Relaxed surfaces of NaYO2 (R-3m)

Miller indices refer to the conventional cell with roughly a = 3.4 Å, c = 16.4 Å. A slab's termination, or an adsorbate's site, needn't be the most stable one. Unless it was free, the lattice is the bulk crystal's, which may come from another functional.

A (10-14) slab (7 Na, 14 O and 7 Y atoms), relaxed in r2SCAN:
28
Lattice="3.4028 0 0 0 6.7574 0 0 0 29.9223" pbc="T T F"
O 0 3.528 7.744
Na 1.701 1.697 7.76
Y 1.701 4.939 7.844
O 0 6.51 7.897
O 1.701 5.192 10.027
Y 0 6.744 10.136
Na 0 3.335 10.182
O 1.701 1.488 10.291
O 0 0.139 12.435
Y 1.701 1.659 12.567
Na 1.701 5.049 12.556
O 0 3.187 12.683
O 1.701 1.854 14.844
Na 0 0 14.961
Y 0 3.379 14.961
O 1.701 4.903 15.079
O 0 3.57 17.24
Na 1.701 1.708 17.366
Y 1.701 5.098 17.356
O 0 6.618 17.488
O 1.701 5.27 19.632
Na 0 3.423 19.74
Y 0 0.013 19.787
O 1.701 1.566 19.895
O 0 0.248 22.025
Y 1.701 1.819 22.078
O 0 3.229 22.179
Na 1.701 5.061 22.163

A (0001) slab (6 Na, 12 O and 6 Y atoms), relaxed in r2SCAN:
24
Lattice="3.4028 0 0 0 5.8938 0 0 0 31.7928" pbc="T T F"
Na 0 0.113 7.989
O 1.701 5.007 9.155
O 0 1.881 9.332
Y 0 3.893 10.291
Y 1.701 0.985 10.513
O 1.701 2.994 11.538
O 0 5.831 11.602
Na 1.701 4.869 13.122
Na 0 1.995 13.175
O 1.701 0.988 14.723
O 0 3.925 14.728
Y 0 0 15.896
Y 1.701 2.947 15.896
O 0 1.969 17.065
O 1.701 4.906 17.069
Na 0 3.898 18.618
Na 1.701 1.025 18.671
O 0 0.063 20.191
O 1.701 2.9 20.255
Y 1.701 4.908 21.28
Y 0 2.001 21.502
O 0 4.012 22.461
O 1.701 0.887 22.638
Na 0 5.781 23.803

A (10-17) slab (14 Na, 28 O and 14 Y atoms), relaxed in r2SCAN:
56
Lattice="6.8056 0 0 -1.7014 8.8037 0 0 0 28.1817" pbc="T T F"
Na 5.103 8.431 7.69
O -0.083 6.945 8.296
O 3.489 6.943 8.3
Y 1.703 5.534 8.626
Y 5.108 5.417 8.766
O 0.043 4.074 8.976
O 3.365 4.084 8.993
Na 1.73 2.455 9.544
Na 5.054 2.387 9.553
O -0.004 0.567 10.004
O 3.41 0.588 10.157
Y 0.019 7.899 10.333
Y 3.389 7.886 10.346
O 1.698 6.369 10.659
O 5.111 6.361 10.745
Na 0.038 4.62 11.371
Na 3.367 4.618 11.378
O 1.699 2.851 11.975
O 5.106 2.85 11.952
Y 0 1.353 12.232
Y 3.402 1.341 12.27
O -0.013 8.653 12.518
O 3.417 8.651 12.527
Na 5.117 6.92 13.135
Na 1.69 6.914 13.158
O 0.01 5.163 13.806
O 3.392 5.15 13.771
Y 1.701 3.643 14.108
Y 5.105 3.665 14.073
O -0.01 2.146 14.376
O 3.414 2.158 14.411
Na 1.689 0.389 15.047
Na 5.116 0.395 15.024
O 1.687 7.461 15.654
O 5.117 7.459 15.664
Y 0 5.955 15.949
Y 3.403 5.967 15.911
O 1.7 4.458 16.23
O 5.106 4.457 16.206
Na -0.038 2.688 16.81
Na 3.439 2.69 16.804
O 1.695 0.948 17.437
O 5.107 0.939 17.523
Y 1.715 8.226 17.836
Y 5.086 8.213 17.848
O 3.396 6.72 18.024
O 0.004 6.741 18.177
Na 1.751 4.921 18.629
Na 5.076 4.853 18.637
O -0.043 3.234 19.206
O 3.441 3.224 19.189
Y 1.697 1.891 19.416
Y 5.102 1.774 19.556
O 0.083 0.364 19.886
O 3.316 0.366 19.881
Na 0.001 7.681 20.492
